Relaxed point defects in Tc9Ge10Al8 (Cm)

Each is one defect in a periodic cell, named by the atoms that it adds and removes. Nearby atoms may have rearranged, and its site needn't be the most stable one. Unless it was free, the lattice is the bulk crystal's, which may come from another functional.

One interstitial H atom (Al16Ge20HTc18), relaxed in r2SCAN with the lattice free:
55
Lattice="-8.1585 0.0003 0.002 0.002 -6.8617 -6.8571 -0.0036 -0.0142 13.7285" pbc="T T T"
Tc -0.009 -6.857 -6.85
Ge -2.714 -6.856 -6.822
Tc -8.134 -4.582 -4.577
Ge -2.8 -4.615 -4.562
Ge -6.877 -4.561 -2.308
Tc -4.099 -4.577 -2.292
Al -1.352 -4.584 -2.312
Ge -2.779 -2.312 -2.285
Al -5.48 -4.446 -0.071
Tc -8.148 -4.603 -0.001
Ge -2.777 -4.547 -0.043
Ge -6.904 -2.274 -0.019
Tc -4.07 -2.256 -0.004
Al -1.368 -2.309 0.027
H -4.857 -5.723 1.16
Ge -6.895 -4.609 2.314
Tc -4.064 -4.587 2.288
Al -1.379 -4.544 2.276
Tc -8.139 -2.29 2.29
Al -5.461 -2.332 2.273
Ge -2.803 -2.253 2.307
Ge -6.862 -0.006 2.289
Tc -4.123 -0.004 2.259
Al -1.337 -0.006 2.316
Al -6.857 -6.867 4.607
Al -5.437 -4.589 4.561
Ge -2.784 -4.561 4.59
Tc -0.03 -4.583 4.577
Ge -6.866 -2.319 4.579
Tc -4.106 -2.298 4.573
Al -1.356 -2.293 4.557
Tc -8.127 -0.007 4.594
Ge -5.379 -0.006 4.566
Al -2.758 -0.007 4.553
Ge -5.422 -6.872 6.835
Ge -6.885 -4.571 6.84
Ge -2.802 -2.318 6.839
Ge -1.345 -0.008 6.818
Tc -4.078 -4.614 6.864
Al -1.368 -4.558 6.889
Al -5.449 -2.328 6.888
Tc -0.002 -2.273 6.858
Ge -6.81 -0.016 6.888
Tc -4.094 -0.01 6.865
Al -5.456 -4.556 9.136
Al -1.381 -2.348 9.136
Tc -0.033 -0.014 9.128
Ge -6.903 -2.298 9.162
Tc -4.051 -2.304 9.151
Ge -2.759 -0.032 9.167
Al -5.459 -0.114 9.282
Al -5.44 -2.299 11.42
Tc -0.031 -2.304 11.437
Ge -1.299 -0.011 11.438
Tc -4.044 -0.014 11.465
